Relaxed point defects in Ba4GeP4 (P-43n)

Each is one defect in a periodic cell, named by the atoms that it adds and removes. Nearby atoms may have rearranged, and its site needn't be the most stable one. Unless it was free, the lattice is the bulk crystal's, which may come from another functional.

One P vacancy (Ba32Ge8P31, charge +3), loosely relaxed in r2SCAN+rVV10:
71
Lattice="13.0962 0 0 0 13.0962 0 0 0 13.0962" pbc="T T T"
Ge 13.093 0.005 0.002
Ge 3.265 6.557 0.019
Ba 8.479 1.733 1.223
Ba 4.627 11.366 1.227
P 8.536 5.079 1.347
P 11.727 1.364 1.368
P 4.59 7.974 1.397
P 1.366 11.734 1.361
P 2.017 5.187 1.481
P 11.118 7.894 1.456
Ba 11.882 4.624 1.693
Ba 1.228 8.483 1.732
Ba 5.351 4.768 1.762
Ba 7.795 8.308 1.836
Ba 1.905 1.911 1.91
Ba 11.19 11.191 1.897
P 5.184 1.484 2.006
P 7.891 11.635 2.022
Ge 6.547 0.024 3.261
Ba 11.365 1.228 4.626
P 7.964 1.409 4.583
Ba 8.612 4.604 4.591
Ba 4.587 8.612 4.594
P 5.068 11.772 4.596
Ba 1.687 11.887 4.625
Ba 1.759 5.356 4.762
Ba 11.192 7.827 4.77
P 11.77 4.604 5.072
P 7.787 7.811 5.068
P 1.337 8.54 5.074
P 1.485 2.023 5.183
P 11.603 11.113 5.201
Ba 4.757 1.757 5.345
Ba 8.294 11.226 5.311
Ge 0.019 3.265 6.549
Ge 13.084 9.839 6.545
Ge 6.753 6.756 6.756
Ba 8.308 1.837 7.793
P 7.817 5.08 7.805
P 5.065 7.795 7.804
Ba 4.771 11.195 7.825
P 11.632 2.013 7.884
P 1.459 11.107 7.897
P 1.403 4.584 7.967
P 11.724 8.517 7.992
Ba 11.221 5.309 8.3
Ba 1.836 7.793 8.308
Ba 1.728 1.222 8.476
P 5.077 1.343 8.526
P 7.992 11.719 8.527
Ba 11.378 11.899 8.469
Ba 4.6 4.591 8.613
Ba 8.606 8.601 8.604
Ge 6.543 13.087 9.835
P 7.896 1.462 11.103
P 5.19 11.613 11.108
Ba 11.195 1.904 11.186
Ba 7.821 4.774 11.206
Ba 5.315 8.295 11.215
Ba 1.891 11.192 11.191
Ba 1.229 4.634 11.361
Ba 11.9 8.472 11.377
P 11.11 5.202 11.609
P 2.018 7.899 11.634
P 1.363 1.374 11.734
P 8.529 8.001 11.722
P 11.725 11.737 11.73
P 4.596 5.076 11.77
Ba 4.622 1.697 11.874
Ba 8.465 11.385 11.898
Ge 9.84 6.548 13.087

One P vacancy (Ba32Ge8P31, charge +1), loosely relaxed in r2SCAN+rVV10:
71
Lattice="13.0962 0 0 0 13.0962 0 0 0 13.0962" pbc="T T T"
Ge 0.004 0.012 0.006
Ge 3.276 6.561 0.034
Ba 8.469 1.753 1.225
Ba 4.643 11.353 1.244
P 11.728 1.367 1.371
P 8.54 5.076 1.352
P 4.582 7.978 1.43
P 1.372 11.736 1.365
P 2.008 5.183 1.486
P 11.129 7.901 1.452
Ba 11.87 4.64 1.714
Ba 5.359 4.788 1.828
Ba 1.23 8.474 1.752
Ba 1.91 1.917 1.916
Ba 7.8 8.302 1.893
Ba 11.191 11.193 1.901
P 5.178 1.481 1.998
P 7.905 11.653 2.013
Ge 6.555 0.032 3.272
Ba 11.356 1.248 4.639
P 7.972 1.439 4.572
P 5.076 11.79 4.604
Ba 1.712 11.877 4.642
Ba 8.565 4.681 4.653
Ba 4.653 8.566 4.672
Ba 1.825 5.365 4.787
Ba 11.162 7.838 4.785
P 11.789 4.611 5.077
P 7.856 7.891 5.139
P 1.349 8.549 5.075
P 1.489 2.018 5.179
P 11.626 11.136 5.189
Ba 8.298 11.205 5.325
Ba 4.784 1.825 5.353
Ge 6.403 6.406 6.404
Ge 0.032 3.278 6.556
Ge 13.088 9.831 6.552
Ba 8.306 1.892 7.8
Ba 4.788 11.159 7.833
P 11.651 2.003 7.894
P 7.879 5.134 7.857
P 5.135 7.856 7.881
P 1.456 11.122 7.906
P 1.428 4.58 7.976
P 11.719 8.528 7.99
Ba 11.193 5.322 8.299
Ba 1.893 7.802 8.307
Ba 8.364 8.363 8.362
Ba 1.749 1.227 8.468
P 5.077 1.352 8.531
P 7.995 11.716 8.54
Ba 11.334 11.854 8.456
Ba 4.671 4.654 8.57
Ge 6.549 13.091 9.824
P 7.904 1.457 11.118
P 5.181 11.633 11.127
Ba 11.195 1.911 11.184
Ba 7.83 4.795 11.166
Ba 5.326 8.298 11.196
Ba 1.898 11.191 11.194
Ba 11.852 8.458 11.329
Ba 1.244 4.649 11.352
P 11.129 5.193 11.627
P 1.366 1.38 11.733
P 2.009 7.909 11.656
P 8.535 7.999 11.718
P 11.73 11.741 11.734
P 4.601 5.078 11.793
Ba 4.64 1.716 11.863
Ba 8.452 11.336 11.852
Ge 9.829 6.554 13.09

One P vacancy (Ba32Ge8P31, charge -1), loosely relaxed in r2SCAN+rVV10:
71
Lattice="13.0962 0 0 0 13.0962 0 0 0 13.0962" pbc="T T T"
Ge 0.005 0.018 0.014
Ge 3.267 6.57 0.029
Ba 8.48 1.736 1.24
P 8.537 5.062 1.333
Ba 4.641 11.383 1.274
P 11.738 1.387 1.372
P 11.115 7.918 1.449
P 4.562 8.014 1.399
P 1.365 11.733 1.367
P 1.996 5.196 1.487
Ba 11.862 4.648 1.718
Ba 5.343 4.798 1.814
Ba 1.219 8.496 1.757
Ba 7.776 8.307 1.898
Ba 11.167 11.235 1.937
P 5.201 1.539 1.965
Ba 1.932 1.91 1.959
P 7.881 11.618 1.965
Ge 6.565 0.031 3.289
P 8.136 1.425 4.578
Ba 8.559 4.649 4.644
P 4.971 11.71 4.615
Ba 11.409 1.266 4.67
Ba 4.622 8.557 4.665
Ba 1.702 11.878 4.678
Ba 1.839 5.357 4.794
Ba 11.142 7.843 4.791
P 11.804 4.626 5.067
P 7.855 7.875 5.139
P 1.327 8.521 5.08
P 1.6 2.032 5.217
P 11.561 11.127 5.204
Ba 4.866 1.76 5.309
Ba 8.25 11.235 5.288
Ge 6.401 6.402 6.399
Ge 0.048 3.276 6.567
Ge 13.076 9.833 6.555
Ba 8.314 1.872 7.786
Ba 4.794 11.174 7.824
P 11.637 2 7.921
P 7.884 5.127 7.859
P 5.135 7.856 7.883
P 1.469 11.115 7.924
P 1.406 4.61 8.002
P 11.725 8.513 8.005
Ba 11.188 5.312 8.289
Ba 1.896 7.81 8.31
Ba 8.356 8.377 8.342
Ba 1.755 1.235 8.463
P 5.052 1.357 8.537
Ba 4.67 4.629 8.535
P 8.02 11.698 8.535
Ba 11.335 11.847 8.45
Ge 6.548 13.09 9.813
P 7.908 1.453 11.118
P 5.189 11.625 11.139
Ba 11.198 1.901 11.179
Ba 7.822 4.79 11.151
Ba 5.311 8.3 11.185
Ba 1.899 11.204 11.188
Ba 11.839 8.477 11.333
Ba 1.255 4.633 11.354
P 11.136 5.206 11.624
P 1.379 1.377 11.745
P 1.984 7.909 11.654
P 8.521 7.991 11.705
P 11.722 11.751 11.741
P 4.59 5.079 11.766
Ba 8.458 11.333 11.847
Ba 4.655 1.719 11.863
Ge 9.817 6.56 13.087

One P vacancy (Ba32Ge8P31, charge +2, atomic moments summing to 0.4 μB), loosely relaxed in r2SCAN+rVV10:
71
Lattice="13.0962 0 0 0 13.0962 0 0 0 13.0962" pbc="T T T"
Ge 0.002 0.011 0.005
Ge 3.271 6.559 0.029
Ba 8.478 1.74 1.224
Ba 4.636 11.359 1.235
P 11.73 1.367 1.37
P 8.542 5.077 1.354
P 11.121 7.903 1.444
P 4.585 7.977 1.416
P 1.371 11.738 1.364
P 2.013 5.187 1.485
Ba 11.875 4.632 1.702
Ba 1.229 8.483 1.741
Ba 5.36 4.781 1.793
Ba 1.906 1.915 1.914
Ba 7.798 8.303 1.862
Ba 11.193 11.196 1.9
P 5.183 1.484 2.002
P 7.898 11.644 2.014
Ge 6.552 0.029 3.266
Ba 11.361 1.237 4.633
P 7.969 1.427 4.577
Ba 8.589 4.646 4.624
Ba 4.625 8.589 4.635
P 5.071 11.783 4.599
Ba 1.696 11.883 4.633
Ba 1.791 5.367 4.777
Ba 11.186 7.832 4.772
P 11.781 4.605 5.074
P 7.841 7.871 5.123
P 1.35 8.549 5.076
P 1.49 2.023 5.184
P 11.616 11.127 5.19
Ba 8.3 11.226 5.318
Ba 4.774 1.792 5.352
Ge 13.081 9.835 6.546
Ge 0.026 3.272 6.553
Ge 6.549 6.551 6.552
Ba 8.307 1.861 7.799
P 7.861 5.12 7.847
Ba 4.773 11.185 7.829
P 11.641 2.005 7.889
P 5.118 7.843 7.86
P 1.449 11.113 7.906
P 1.416 4.582 7.973
P 11.71 8.523 7.983
Ba 11.216 5.317 8.302
Ba 1.862 7.8 8.308
Ba 1.733 1.222 8.476
P 5.078 1.351 8.532
Ba 8.463 8.459 8.461
P 7.986 11.705 8.534
Ba 11.347 11.869 8.464
Ba 4.635 4.626 8.594
Ge 6.545 13.083 9.83
P 7.906 1.449 11.109
P 5.18 11.625 11.119
Ba 11.2 1.906 11.186
Ba 7.822 4.781 11.193
Ba 5.323 8.297 11.217
Ba 1.892 11.194 11.193
Ba 11.867 8.466 11.341
Ba 1.235 4.642 11.356
P 11.12 5.191 11.62
P 2.011 7.904 11.647
P 1.367 1.378 11.736
P 8.534 7.993 11.707
P 11.728 11.74 11.734
P 4.596 5.075 11.783
Ba 4.631 1.705 11.867
Ba 8.459 11.347 11.866
Ge 9.833 6.549 13.083

One Ba vacancy (Ba31Ge8P32, charge -2), relaxed in r2SCAN+rVV10:
71
Lattice="13.0962 0 0 0 13.0962 0 0 0 13.0962" pbc="T T T"
Ge 9.866 6.485 0.036
Ge 0.088 0.091 0.089
Ba 8.46 1.74 1.249
P 4.634 8.066 1.304
Ba 4.618 11.409 1.258
P 1.358 11.63 1.286
P 11.62 1.285 1.351
P 8.538 5.047 1.373
P 2.031 5.294 1.446
P 11.162 7.831 1.475
Ba 12.046 4.477 1.733
Ba 1.26 8.461 1.734
Ba 11.21 11.162 1.836
Ba 5.226 4.739 1.886
Ba 7.804 8.262 1.891
P 5.298 1.442 2.014
P 7.927 11.571 2.015
Ge 6.609 13.074 3.291
Ba 1.737 12.046 4.482
P 8.067 1.319 4.619
Ba 11.421 1.259 4.611
Ba 8.462 4.617 4.626
Ba 4.632 8.454 4.605
P 5.113 11.725 4.59
Ba 1.887 5.228 4.735
Ba 11.214 7.78 4.782
P 1.378 8.542 5.045
P 11.728 4.596 5.109
P 11.659 11.137 5.141
Ba 4.74 1.89 5.21
P 5.177 5.174 5.177
P 7.927 7.902 5.18
P 1.453 2.035 5.293
Ba 8.33 11.179 5.331
Ge 6.546 6.547 6.544
Ge 0.039 9.865 6.481
Ge 13.077 3.296 6.605
Ba 8.27 1.89 7.798
P 1.48 11.152 7.835
Ba 4.791 11.212 7.775
P 11.576 2.004 7.915
P 7.898 5.181 7.925
P 5.184 7.928 7.893
P 11.747 8.559 7.976
P 1.314 4.625 8.064
Ba 11.174 5.328 8.326
Ba 1.896 7.801 8.264
Ba 11.369 11.863 8.45
Ba 1.743 1.248 8.456
P 5.052 1.372 8.521
Ba 4.612 4.631 8.456
Ba 8.465 8.461 8.458
P 7.983 11.738 8.57
Ge 6.482 0.039 9.859
P 7.838 1.482 11.144
P 5.138 11.664 11.135
Ba 11.169 1.845 11.201
Ba 7.774 4.791 11.215
Ba 5.334 8.327 11.169
Ba 1.834 11.204 11.162
Ba 1.257 4.622 11.406
Ba 11.863 8.454 11.361
P 1.288 1.362 11.632
P 2.011 7.926 11.573
P 4.589 5.109 11.723
P 11.136 5.147 11.655
P 8.568 7.984 11.74
P 11.721 11.726 11.72
Ba 8.45 11.37 11.862
Ba 4.479 1.741 12.036
Ge 3.299 6.607 13.071

One Ba vacancy (Ba31Ge8P32, charge -1, atomic moments summing to 0.5 μB), relaxed in r2SCAN+rVV10:
71
Lattice="13.0962 0 0 0 13.0962 0 0 0 13.0962" pbc="T T T"
Ge 9.863 6.486 0.03
Ge 0.083 0.07 0.074
Ba 8.461 1.732 1.248
P 4.627 8.063 1.308
Ba 4.636 11.393 1.257
P 1.357 11.626 1.282
P 11.652 1.27 1.371
P 8.546 5.04 1.369
P 2.03 5.293 1.436
P 11.168 7.824 1.472
Ba 12.03 4.501 1.743
Ba 1.263 8.453 1.736
Ba 5.237 4.752 1.89
Ba 7.809 8.254 1.896
Ba 11.208 11.131 1.859
P 5.31 1.441 2.012
P 7.938 11.574 2.012
Ge 6.614 13.066 3.294
Ba 1.742 12.032 4.487
P 8.063 1.325 4.609
Ba 11.393 1.256 4.65
Ba 8.46 4.624 4.629
Ba 4.634 8.456 4.611
P 5.108 11.735 4.582
Ba 1.895 5.246 4.741
Ba 11.208 7.777 4.788
P 1.373 8.549 5.04
P 11.73 4.588 5.11
P 11.66 11.141 5.146
Ba 4.755 1.9 5.222
P 5.176 5.176 5.175
P 7.925 7.9 5.178
P 1.447 2.042 5.294
Ba 8.324 11.167 5.336
Ge 6.546 6.546 6.543
Ge 0.037 9.862 6.484
Ge 13.068 3.304 6.611
Ba 8.257 1.9 7.802
P 1.479 11.154 7.836
Ba 4.796 11.204 7.769
P 11.579 1.996 7.924
P 7.894 5.18 7.924
P 5.185 7.929 7.89
P 11.75 8.561 7.979
P 1.317 4.615 8.06
Ba 11.16 5.336 8.321
Ba 1.906 7.804 8.252
Ba 1.732 1.237 8.449
Ba 11.364 11.855 8.449
P 5.044 1.37 8.528
Ba 4.616 4.636 8.454
Ba 8.461 8.455 8.455
P 7.986 11.743 8.572
Ge 6.483 0.034 9.855
Ba 1.861 11.193 11.143
P 5.14 11.662 11.137
P 7.831 1.481 11.15
Ba 11.149 1.872 11.185
Ba 7.768 4.798 11.208
Ba 5.341 8.319 11.158
Ba 1.258 4.643 11.392
Ba 11.862 8.456 11.361
P 1.273 1.37 11.638
P 2.007 7.931 11.572
P 4.583 5.111 11.725
P 11.139 5.15 11.655
P 8.573 7.989 11.74
P 11.718 11.753 11.739
Ba 8.441 11.363 11.861
Ba 4.491 1.749 12.008
Ge 3.303 6.61 13.065

One Ge vacancy (Ba32Ge7P32, charge -4), relaxed in r2SCAN+rVV10:
71
Lattice="13.0962 0 0 0 13.0962 0 0 0 13.0962" pbc="T T T"
Ge 0.028 0.003 0
Ba 8.446 1.796 1.22
Ba 4.685 11.386 1.233
P 8.479 5.111 1.348
P 1.377 11.679 1.331
P 11.715 1.323 1.383
P 11.179 7.888 1.429
Ba 1.545 8.188 1.445
Ba 5.002 5.105 1.63
P 4.744 8.302 1.569
Ba 11.833 4.61 1.786
P 1.812 4.979 1.757
Ba 7.815 8.332 1.933
Ba 11.282 11.117 1.879
P 5.249 1.539 2.01
Ba 1.913 1.901 1.968
P 7.982 11.692 2.007
Ge 6.576 0.04 3.286
Ba 11.345 1.235 4.634
P 8.04 1.382 4.598
Ba 8.361 4.667 4.574
Ba 4.635 8.511 4.645
Ba 1.754 11.832 4.581
P 5.106 11.808 4.611
Ba 11.197 7.767 4.742
Ba 1.86 5.313 4.842
P 1.304 8.567 4.997
P 11.663 4.544 5.149
P 5.165 5.216 5.137
P 7.921 7.937 5.225
P 11.602 11.146 5.166
P 1.445 1.935 5.267
Ba 4.794 1.969 5.273
Ba 8.3 11.188 5.31
Ge 13.07 9.832 6.5
Ge 13.068 3.257 6.592
Ge 6.515 6.547 6.553
Ba 8.301 1.908 7.786
Ba 4.795 11.124 7.812
P 1.441 11.16 7.83
P 11.604 1.935 7.92
P 7.925 5.159 7.876
P 11.671 8.54 7.942
P 5.173 7.877 7.975
P 1.303 4.528 8.093
Ba 11.195 5.322 8.345
Ba 1.865 7.781 8.254
Ba 4.633 4.574 8.45
Ba 1.756 1.262 8.515
P 5.109 1.277 8.473
Ba 8.368 8.428 8.523
P 8.044 11.712 8.5
Ba 11.343 11.851 8.456
Ge 6.577 13.049 9.804
P 7.98 1.399 11.091
Ba 1.906 11.198 11.127
P 5.24 11.551 11.072
Ba 11.281 1.976 11.208
Ba 7.805 4.761 11.166
P 1.814 8.122 11.341
Ba 11.834 8.48 11.305
P 4.727 4.787 11.526
Ba 5.001 7.988 11.453
Ba 1.538 4.909 11.652
P 11.167 5.2 11.656
P 8.479 7.985 11.749
P 11.716 11.774 11.706
P 1.38 1.426 11.772
Ba 4.683 1.7 11.858
Ba 8.441 11.296 11.876
Ge 9.825 6.545 13.093

One interstitial P atom (Ba32Ge8P33, charge +1), loosely relaxed in r2SCAN+rVV10:
73
Lattice="13.0962 0 0 0 13.0962 0 0 0 13.0962" pbc="T T T"
Ge 3.263 6.558 0.028
Ge 9.769 6.646 0.195
P 11.801 1.771 1.073
Ba 8.335 1.801 1.238
Ba 4.6 11.392 1.221
P 4.543 8.056 1.364
P 1.259 11.914 1.411
P 8.471 5.247 1.519
P 1.975 5.261 1.513
P 11.08 8.074 1.531
Ba 1.96 2.003 1.845
Ba 1.237 8.55 1.755
Ba 11.156 11.26 1.877
P 5.159 1.475 1.973
Ba 5.305 4.838 1.955
Ba 11.924 4.95 2.044
Ba 7.693 8.407 2.021
P 7.919 11.699 1.968
Ge 6.532 0.013 3.267
Ba 11.34 1.258 4.535
P 5.092 11.709 4.534
P 7.989 1.371 4.563
Ba 1.755 11.9 4.639
Ba 8.429 4.655 4.709
Ba 4.614 8.448 4.683
Ba 1.939 5.339 4.853
Ba 11.132 7.834 4.863
P 1.438 2.035 5.075
P 1.365 8.519 5.066
P 11.655 11.103 5.148
P 11.7 4.635 5.187
P 5.181 5.173 5.246
Ba 4.783 1.91 5.288
P 7.885 7.935 5.257
Ba 8.295 11.217 5.311
Ge 13.095 3.276 6.499
Ge 0.049 9.793 6.52
Ge 6.531 6.547 6.619
P 11.603 1.895 7.678
Ba 8.235 1.901 7.753
Ba 4.826 11.153 7.768
P 1.489 11.096 7.875
P 1.331 4.521 8.04
P 7.908 5.178 8
P 5.161 7.898 7.965
P 11.766 8.488 8.022
Ba 1.76 1.214 8.34
Ba 11.193 5.243 8.347
Ba 1.908 7.739 8.315
Ba 11.366 11.738 8.341
P 5.063 1.297 8.484
Ba 4.644 4.611 8.516
Ba 8.453 8.437 8.498
P 8.061 11.742 8.533
Ge 6.536 13.05 9.799
Ba 11.13 1.378 10.698
P 7.861 1.403 11.094
Ba 1.94 11.141 11.12
P 5.202 11.559 11.101
Ba 5.336 8.222 11.215
Ba 7.858 4.71 11.308
Ba 1.258 4.538 11.413
Ba 11.863 8.408 11.377
P 1.407 1.294 11.555
P 1.959 7.872 11.645
P 8.602 7.938 11.728
P 11.769 11.581 11.741
Ba 4.657 1.699 11.818
P 4.568 5.04 11.809
P 11.181 5.055 11.91
Ba 8.41 11.301 11.87
Ge 0.022 0.055 12.944
P 10.627 3.22 12.935

One interstitial P atom (Ba32Ge8P33, charge +3), loosely relaxed in r2SCAN+rVV10:
73
Lattice="13.0962 0 0 0 13.0962 0 0 0 13.0962" pbc="T T T"
Ge 13.072 0.078 0.021
Ba 4.598 11.286 1.248
Ba 8.463 1.87 1.285
P 8.564 5.182 1.33
P 4.581 8.091 1.279
P 11.675 1.423 1.402
P 1.998 5.279 1.428
P 1.403 11.842 1.376
P 11.116 7.988 1.454
Ba 11.881 4.725 1.691
Ba 5.345 5.039 1.652
Ba 1.22 8.503 1.741
Ba 7.827 8.369 1.862
Ba 11.213 11.252 1.931
Ba 1.787 2.022 1.952
P 7.903 11.766 2.107
P 5.192 1.723 2.429
Ge 6.46 12.99 3.415
P 6.431 3.075 3.723
Ba 8.726 4.873 4.604
Ba 4.622 8.394 4.572
P 5.031 11.624 4.617
Ba 1.653 11.84 4.632
Ba 11.282 1.278 4.673
P 7.701 1.528 4.68
Ba 1.947 5.286 4.777
Ba 11.29 7.842 4.78
P 5.301 4.585 5.028
P 11.844 4.623 5.044
P 1.374 8.556 5.097
P 1.306 1.921 5.185
P 7.903 7.921 5.15
P 11.592 11.147 5.214
Ba 8.295 11.097 5.413
Ba 4.392 1.564 5.662
Ge 13.077 3.282 6.55
Ge 6.711 6.552 6.59
Ge 13.092 9.86 6.582
P 5.114 7.743 7.73
Ba 8.229 1.953 7.937
P 11.549 2.036 7.903
P 7.988 5.207 7.92
P 1.45 11.14 7.928
Ba 4.755 11.122 7.883
P 1.422 4.53 7.965
P 11.735 8.55 8.004
Ba 11.25 5.342 8.295
Ba 1.869 7.769 8.294
Ba 4.655 4.579 8.469
Ba 8.556 8.504 8.543
Ba 11.335 11.909 8.485
Ba 1.602 1.236 8.553
P 7.954 11.761 8.576
P 4.999 1.319 8.698
Ge 6.504 13.089 9.93
Ba 5.328 8.307 11.122
P 7.835 1.502 11.214
Ba 11.153 1.98 11.22
Ba 7.793 4.867 11.21
Ba 1.883 11.253 11.203
P 5.182 11.641 11.226
Ba 1.211 4.697 11.318
Ba 11.872 8.532 11.351
P 4.527 5.151 11.649
P 11.111 5.277 11.595
P 1.974 8.005 11.604
P 8.512 8.091 11.741
P 1.329 1.464 11.786
P 11.72 11.806 11.757
Ba 4.577 1.79 11.932
Ba 8.471 11.417 11.93
Ge 3.229 6.635 13.016
Ge 9.843 6.631 13.067

One interstitial P atom (Ba32Ge8P33, charge -1), loosely relaxed in r2SCAN+rVV10:
73
Lattice="13.0962 0 0 0 13.0962 0 0 0 13.0962" pbc="T T T"
Ge 9.923 6.49 0.012
P 2.218 3.739 1.045
P 4.757 8.225 1.184
Ba 4.681 11.402 1.199
P 1.295 11.549 1.224
Ba 8.465 1.738 1.263
P 8.605 5.035 1.337
P 11.722 1.259 1.431
P 11.219 7.834 1.448
P 2.194 5.759 1.585
Ba 12.141 4.517 1.673
Ba 1.268 8.562 1.731
Ba 5.231 4.791 1.825
Ba 7.864 8.255 1.849
Ba 11.172 11.127 1.894
P 5.25 1.463 2.033
P 7.927 11.588 2.023
Ba 1.934 1.225 2.347
Ge 6.568 13.07 3.298
Ba 4.624 8.387 4.51
P 8.022 1.311 4.627
Ba 8.472 4.604 4.582
P 5.029 11.744 4.565
Ba 11.323 1.193 4.671
Ba 1.907 5.145 4.738
Ba 11.214 7.693 4.745
Ba 1.728 11.703 4.741
P 11.761 4.499 5.073
P 5.194 5.172 5.141
P 7.941 7.895 5.117
P 1.332 8.453 5.055
P 11.601 11.057 5.194
P 1.443 1.855 5.342
Ba 4.825 1.913 5.327
Ba 8.268 11.153 5.329
Ge 6.575 6.557 6.486
Ge 13.053 9.746 6.545
Ge 13.082 3.223 6.594
Ba 8.291 1.902 7.819
P 5.22 7.966 7.806
Ba 4.811 11.231 7.787
P 11.598 1.96 7.935
P 7.93 5.197 7.885
P 1.441 11.062 7.887
P 1.377 4.544 7.998
P 11.741 8.467 8.005
Ba 1.958 7.761 8.223
Ba 11.205 5.285 8.309
Ba 4.671 4.684 8.433
Ba 8.508 8.454 8.41
Ba 1.768 1.231 8.511
P 5.08 1.421 8.541
Ba 11.359 11.852 8.465
P 7.974 11.741 8.582
Ge 6.491 0.085 9.881
Ba 5.48 8.459 11.034
Ba 1.901 11.224 11.123
P 5.129 11.748 11.132
P 7.862 1.517 11.16
Ba 11.182 1.918 11.205
Ba 7.812 4.835 11.199
Ba 1.331 4.738 11.348
Ba 11.917 8.476 11.355
P 2.073 8.053 11.465
P 1.268 1.276 11.62
P 11.202 5.176 11.625
P 4.632 5.268 11.662
P 8.633 8.004 11.705
P 11.639 11.721 11.721
Ba 8.433 11.384 11.862
Ba 4.471 1.917 12.006
Ge 3.431 6.862 12.93
Ge 13.058 13.074 13.061

One interstitial P atom (Ba32Ge8P33, charge -3), loosely relaxed in r2SCAN+rVV10:
73
Lattice="13.0962 0 0 0 13.0962 0 0 0 13.0962" pbc="T T T"
Ge 3.342 6.481 0.042
Ba 8.239 1.244 1.013
Ba 4.548 11.173 1.082
P 11.705 1.275 1.299
P 1.32 11.629 1.302
P 4.663 7.874 1.384
P 1.971 5.145 1.474
P 11.201 7.914 1.468
P 5.011 1.273 1.814
P 8.463 4.475 1.764
Ba 11.687 4.593 1.786
Ba 1.262 8.387 1.754
Ba 1.841 1.868 1.888
Ba 7.87 8.023 1.901
Ba 11.112 11.172 1.885
P 7.73 11.306 1.894
Ba 5.29 4.587 2.034
P 9.306 2.937 3.097
Ge 6.332 12.893 3.174
P 4.85 11.622 4.537
Ba 11.476 1.4 4.629
Ba 4.657 8.457 4.601
Ba 1.682 11.912 4.592
P 8.299 1.786 4.695
Ba 1.959 5.341 4.805
Ba 11.193 7.857 4.787
Ba 8.494 4.978 4.996
P 1.356 8.567 5.071
Ba 4.981 1.841 5.192
P 1.605 2.076 5.235
P 11.907 4.74 5.195
P 11.578 11.155 5.181
Ba 8.229 11.43 5.16
P 5.199 5.22 5.283
P 7.864 8.133 5.272
Ge 0 9.869 6.528
Ge 0.088 3.364 6.617
Ge 6.513 6.675 6.671
Ba 4.793 11.204 7.705
Ba 8.358 2.041 7.815
P 11.699 2.043 7.944
P 1.465 11.159 7.886
P 5.119 7.989 7.971
P 11.78 8.565 8.014
P 1.429 4.616 8.114
P 7.875 5.341 8.164
Ba 11.211 5.368 8.343
Ba 1.917 7.809 8.281
Ba 1.787 1.254 8.419
P 5.091 1.374 8.424
Ba 8.517 8.573 8.425
P 8.024 11.813 8.399
Ba 11.341 11.935 8.396
Ba 4.684 4.623 8.501
Ge 6.563 0.033 9.712
P 7.91 1.523 10.981
P 5.205 11.642 11.024
Ba 1.915 11.191 11.12
Ba 11.211 1.962 11.216
Ba 5.404 8.236 11.183
Ba 11.947 8.503 11.331
Ba 1.27 4.641 11.391
Ba 7.903 4.823 11.437
P 11.22 5.249 11.609
P 8.645 8.189 11.614
P 1.397 1.333 11.689
P 2.082 7.911 11.657
P 11.704 11.732 11.652
Ba 4.631 1.735 11.778
P 4.65 5.043 11.797
Ba 8.44 11.335 11.773
Ge 9.865 6.654 13.015
Ge 13.091 13.041 13.041

One interstitial P atom (Ba32Ge8P33, charge +2, atomic moments summing to 0.5 μB), loosely relaxed in r2SCAN+rVV10:
73
Lattice="13.0962 0 0 0 13.0962 0 0 0 13.0962" pbc="T T T"
Ge 3.325 6.574 0.021
P 10.433 3.358 0.086
Ge 9.858 6.621 0.109
P 11.705 1.855 1.142
Ba 8.234 1.652 1.218
Ba 4.585 11.368 1.209
P 4.616 8.043 1.345
P 8.648 5.061 1.408
P 1.209 11.913 1.406
P 2.076 5.256 1.521
P 11.124 8.034 1.493
Ba 1.288 8.55 1.764
Ba 1.933 1.995 1.86
Ba 5.338 4.806 1.947
Ba 11.127 11.254 1.887
P 5.116 1.437 1.982
Ba 7.752 8.368 1.96
P 7.863 11.622 1.971
Ba 12.103 4.993 2.109
Ge 6.484 13.06 3.287
P 7.969 1.333 4.543
P 5.055 11.688 4.548
Ba 11.323 1.272 4.562
Ba 8.461 4.606 4.722
Ba 4.623 8.437 4.658
Ba 1.736 11.909 4.652
Ba 1.965 5.337 4.891
Ba 11.146 7.834 4.874
P 1.415 2.045 5.092
P 1.355 8.526 5.069
P 11.699 4.642 5.215
P 5.2 5.147 5.22
P 7.893 7.887 5.188
P 11.635 11.11 5.151
Ba 4.766 1.894 5.299
Ba 8.277 11.19 5.317
Ge 13.083 3.281 6.53
Ge 0.027 9.805 6.528
Ge 6.544 6.525 6.583
Ba 8.229 1.873 7.744
P 11.589 1.915 7.737
Ba 4.802 11.151 7.76
P 5.175 7.887 7.925
P 1.466 11.102 7.883
P 7.921 5.162 7.967
P 11.753 8.505 8.025
P 1.337 4.526 8.058
Ba 11.193 5.272 8.343
Ba 1.912 7.755 8.304
Ba 11.335 11.795 8.345
Ba 1.743 1.217 8.359
Ba 8.459 8.427 8.449
P 5.047 1.303 8.493
Ba 4.653 4.607 8.493
P 8.016 11.708 8.527
Ge 6.515 13.05 9.789
Ba 11.135 1.605 10.824
P 7.861 1.398 11.08
Ba 1.94 11.162 11.101
P 5.178 11.578 11.103
Ba 7.824 4.701 11.219
Ba 5.35 8.244 11.175
Ba 1.326 4.588 11.404
Ba 11.896 8.495 11.352
P 1.379 1.337 11.604
P 1.983 7.894 11.66
P 8.627 7.91 11.71
P 11.708 11.692 11.723
Ba 4.646 1.707 11.818
P 4.613 5.058 11.792
Ba 8.394 11.307 11.839
P 11.206 5.008 11.94
Ge 0 0.055 12.941
